Relaxed structures: Pm-3m SrTiO3(100) on Pa-3 RuS2(100)

2 cells of SrTiO3(100) on 1 of RuS2(100), with [01-1] along [010]; the film is strained by +1.8% and +1.8% in the plane and −0.8% along its normal. The learned potential PET-MAD placed the film on the substrate, for up to three pairs of terminations. DFT then relaxed up to 6 Å on each side of the interface, with the rest of the substrate held and the rest of the film rigid, and the same atoms of each slab alone.

The interface (30 O, 16 Ru, 32 S, 10 Sr and 10 Ti atoms), relaxed in r2SCAN+rVV10:
98
Lattice="5.6178 0 0 0 5.6178 0 0 0 53.76" pbc="T T F"
S 4.988 0.564 6.572
S 3.441 3.375 6.576
Ru 5.586 2.696 7.273
Ru 2.845 5.503 7.275
S 2.179 2.099 7.778
S 0.631 4.908 7.78
S 4.995 2.156 9.343
S 3.435 4.965 9.346
Ru 2.824 2.804 9.987
Ru 5.607 5.613 9.986
S 2.17 0.631 10.627
S 0.641 3.44 10.626
S 4.989 0.629 12.17
S 3.438 3.438 12.17
Ru 2.809 0 12.798
Ru 0 2.809 12.798
S 2.18 2.18 13.427
S 0.629 4.989 13.427
S 4.989 2.18 14.979
S 3.438 4.989 14.979
Ru 0 0 15.607
Ru 2.809 2.809 15.607
S 2.18 0.629 16.236
S 0.629 3.438 16.236
S 4.989 0.629 17.788
S 3.438 3.438 17.788
Ru 2.809 0 18.416
Ru 0 2.809 18.416
S 2.18 2.18 19.045
S 0.629 4.989 19.045
S 4.989 2.18 20.596
S 3.438 4.989 20.596
Ru 0 0 21.225
Ru 2.809 2.809 21.225
S 2.18 0.629 21.854
S 0.629 3.438 21.854
S 4.98 0.619 23.395
S 3.446 3.43 23.395
Ru 0 2.789 24.032
Ru 2.808 5.599 24.033
S 2.179 2.157 24.678
S 0.629 4.964 24.679
S 4.987 2.093 26.217
S 3.441 4.903 26.216
Ru 2.795 2.693 26.755
Ru 0.015 5.501 26.756
S 2.17 0.575 27.383
S 0.64 3.383 27.382
O 4.131 1.893 29.585
O 4.302 4.702 29.584
Ti 2.846 0.147 29.832
Ti 5.586 2.955 29.832
O 1.287 1.692 29.944
O 1.528 4.5 29.943
Sr 0.023 0.183 31.626
Sr 2.792 2.992 31.626
O 3.005 0.371 31.687
O 5.428 3.18 31.687
Ti 2.838 0.182 33.627
O 1.367 1.721 33.554
Ti 5.595 2.991 33.627
O 1.448 4.529 33.554
O 4.199 1.756 33.691
O 4.235 4.565 33.691
Sr 0.003 0.296 35.548
O 2.812 0.296 35.548
O 0.003 3.105 35.548
Sr 2.812 3.105 35.548
Ti 2.812 0.296 37.483
O 1.408 1.7 37.483
O 4.217 1.7 37.483
Ti 0.003 3.105 37.483
O 1.408 4.509 37.483
O 4.217 4.509 37.483
Sr 0.003 0.296 39.418
O 2.812 0.296 39.418
O 0.003 3.105 39.418
Sr 2.812 3.105 39.418
Ti 2.812 0.296 41.353
O 1.408 1.7 41.353
O 4.217 1.7 41.353
Ti 0.003 3.105 41.353
O 1.408 4.509 41.353
O 4.217 4.509 41.353
Sr 0.013 0.3 43.218
Sr 2.822 3.109 43.218
O 2.807 0.292 43.268
O 5.616 3.101 43.268
O 1.411 1.703 45.217
O 4.216 1.696 45.218
O 1.407 4.505 45.218
O 4.22 4.512 45.217
Ti 2.837 0.305 45.267
Ti 0.028 3.114 45.267
Sr 0.027 0.306 46.902
Sr 2.836 3.115 46.902
O 2.8 0.29 47.142
O 5.609 3.099 47.142

The strained slab of Pm-3m SrTiO3(100) alone (30 O, 10 Sr and 10 Ti atoms), relaxed in r2SCAN+rVV10:
50
Lattice="5.6178 0 0 0 5.6178 0 0 0 30.72" pbc="T T F"
O 1.485 1.654 6.686
O 4.294 1.698 6.686
O 1.486 4.507 6.687
O 4.295 4.464 6.687
Ti 2.687 0.273 6.761
Ti 5.495 3.081 6.761
Sr 5.547 0.273 8.469
Sr 2.738 3.083 8.469
O 2.865 0.273 8.585
O 0.056 3.08 8.585
Ti 2.701 0.274 10.534
O 1.457 1.675 10.523
O 4.266 1.678 10.523
Ti 5.51 3.081 10.534
O 1.443 4.501 10.522
O 4.252 4.47 10.522
Sr 0.004 0.273 12.446
O 2.813 0.273 12.446
O 0.004 3.082 12.446
Sr 2.813 3.082 12.446
Ti 2.813 0.273 14.381
O 1.408 1.677 14.381
O 4.217 1.677 14.381
Ti 0.004 3.082 14.381
O 1.408 4.486 14.381
O 4.217 4.486 14.381
Sr 0.004 0.273 16.316
O 2.813 0.273 16.316
O 0.004 3.082 16.316
Sr 2.813 3.082 16.316
Ti 2.813 0.273 18.251
O 1.408 1.677 18.251
O 4.217 1.677 18.251
Ti 0.004 3.082 18.251
O 1.408 4.486 18.251
O 4.217 4.486 18.251
Sr 0.014 0.277 20.116
Sr 2.823 3.086 20.116
O 2.808 0.269 20.166
O 5.617 3.078 20.166
O 1.411 1.68 22.115
O 4.216 1.673 22.116
O 1.408 4.482 22.116
O 4.22 4.489 22.115
Ti 2.838 0.282 22.165
Ti 0.029 3.091 22.165
Sr 0.028 0.283 23.8
Sr 2.837 3.092 23.8
O 2.801 0.267 24.04
O 5.61 3.076 24.04

The interface (30 O, 16 Ru, 32 S, 10 Sr and 10 Ti atoms), relaxed in r2SCAN+rVV10:
98
Lattice="5.6178 0 0 0 5.6178 0 0 0 53.76" pbc="T T F"
S 4.988 0.564 6.517
S 3.441 3.375 6.521
Ru 5.586 2.696 7.219
Ru 2.845 5.503 7.221
S 2.179 2.099 7.724
S 0.631 4.908 7.725
S 4.995 2.156 9.289
S 3.435 4.965 9.292
Ru 2.824 2.804 9.932
Ru 5.607 5.613 9.931
S 2.17 0.631 10.573
S 0.641 3.44 10.571
S 4.989 0.629 12.115
S 3.438 3.438 12.115
Ru 2.809 0 12.744
Ru 0 2.809 12.744
S 2.18 2.18 13.373
S 0.629 4.989 13.373
S 4.989 2.18 14.924
S 3.438 4.989 14.924
Ru 0 0 15.553
Ru 2.809 2.809 15.553
S 2.18 0.629 16.182
S 0.629 3.438 16.182
S 4.989 0.629 17.733
S 3.438 3.438 17.733
Ru 2.809 0 18.362
Ru 0 2.809 18.362
S 2.18 2.18 18.991
S 0.629 4.989 18.991
S 4.989 2.18 20.542
S 3.438 4.989 20.542
Ru 0 0 21.171
Ru 2.809 2.809 21.171
S 2.18 0.629 21.799
S 0.629 3.438 21.799
S 4.981 0.64 23.341
S 3.444 3.449 23.341
Ru 2.812 0.004 23.978
Ru 5.612 2.813 23.979
S 2.187 2.19 24.627
S 0.619 5 24.628
S 4.98 2.136 26.179
S 3.441 4.945 26.179
Ru 2.775 2.74 26.728
Ru 0.027 5.548 26.728
S 2.152 0.625 27.308
S 0.65 3.433 27.31
O 5.461 0.034 29.697
O 2.932 2.844 29.698
Sr 5.528 2.667 29.985
Sr 2.858 5.476 29.988
O 1.399 1.364 31.604
Ti 2.787 2.691 31.597
O 1.371 4.172 31.605
Ti 5.599 5.5 31.597
O 4.167 1.358 31.718
O 4.222 4.168 31.719
O 2.75 2.796 33.576
Sr 5.6 2.751 33.633
O 0.021 5.605 33.576
Sr 2.787 5.56 33.634
O 1.385 1.373 35.496
O 4.194 1.373 35.496
Ti 2.789 2.777 35.496
O 1.385 4.182 35.496
O 4.194 4.182 35.496
Ti 5.598 5.586 35.496
O 2.789 2.777 37.431
Sr 5.598 2.777 37.431
Sr 2.789 5.586 37.431
O 5.598 5.586 37.431
O 1.385 1.373 39.367
O 4.194 1.373 39.367
Ti 2.789 2.777 39.367
O 1.385 4.182 39.367
O 4.194 4.182 39.367
Ti 5.598 5.586 39.367
O 2.789 2.777 41.302
Sr 5.598 2.777 41.302
Sr 2.789 5.586 41.302
O 5.598 5.586 41.302
O 1.431 1.378 43.223
O 4.238 1.358 43.225
Ti 2.676 2.782 43.206
O 1.429 4.167 43.225
O 4.24 4.186 43.223
Ti 5.485 5.591 43.206
O 2.831 2.76 45.159
O 0.022 5.569 45.159
Sr 2.742 0.002 45.28
Sr 5.551 2.811 45.28
Ti 5.538 0.04 46.979
Ti 2.729 2.849 46.979
O 1.417 1.346 47.064
O 4.25 1.32 47.056
O 1.441 4.129 47.056
O 4.226 4.155 47.064

The strained slab of Pm-3m SrTiO3(100) alone (30 O, 10 Sr and 10 Ti atoms), relaxed in r2SCAN+rVV10:
50
Lattice="5.6178 0 0 0 5.6178 0 0 0 30.72" pbc="T T F"
O 0.013 0.022 6.679
O 2.82 2.88 6.679
Sr 2.723 0.04 6.916
Sr 5.532 2.877 6.915
Ti 5.532 0.055 8.56
O 4.192 1.445 8.598
O 1.382 1.462 8.598
Ti 2.723 2.862 8.56
O 1.384 4.253 8.62
O 4.192 4.272 8.619
O 5.609 0.056 10.548
O 2.8 2.85 10.548
Sr 2.762 0.052 10.606
Sr 5.571 2.861 10.605
Ti 5.594 0.051 12.469
O 1.38 1.455 12.469
O 4.189 1.455 12.469
Ti 2.785 2.86 12.469
O 1.38 4.264 12.469
O 4.189 4.264 12.469
Sr 2.785 0.051 14.404
O 5.594 0.051 14.404
O 2.785 2.86 14.404
Sr 5.594 2.86 14.404
Ti 5.594 0.051 16.339
O 1.38 1.455 16.339
O 4.189 1.455 16.339
Ti 2.785 2.86 16.339
O 1.38 4.264 16.339
O 4.189 4.264 16.339
Sr 2.785 0.051 18.274
O 5.594 0.051 18.274
O 2.785 2.86 18.274
Sr 5.594 2.86 18.274
Ti 5.481 0.056 20.178
O 4.233 1.441 20.197
O 1.427 1.46 20.195
Ti 2.672 2.864 20.178
O 1.424 4.25 20.197
O 4.235 4.269 20.195
O 0.017 0.034 22.132
O 2.826 2.843 22.132
Sr 2.737 0.084 22.252
Sr 5.546 2.893 22.252
Ti 5.533 0.122 23.951
O 1.413 1.428 24.036
O 4.246 1.402 24.028
Ti 2.724 2.931 23.951
O 1.437 4.211 24.028
O 4.222 4.237 24.036
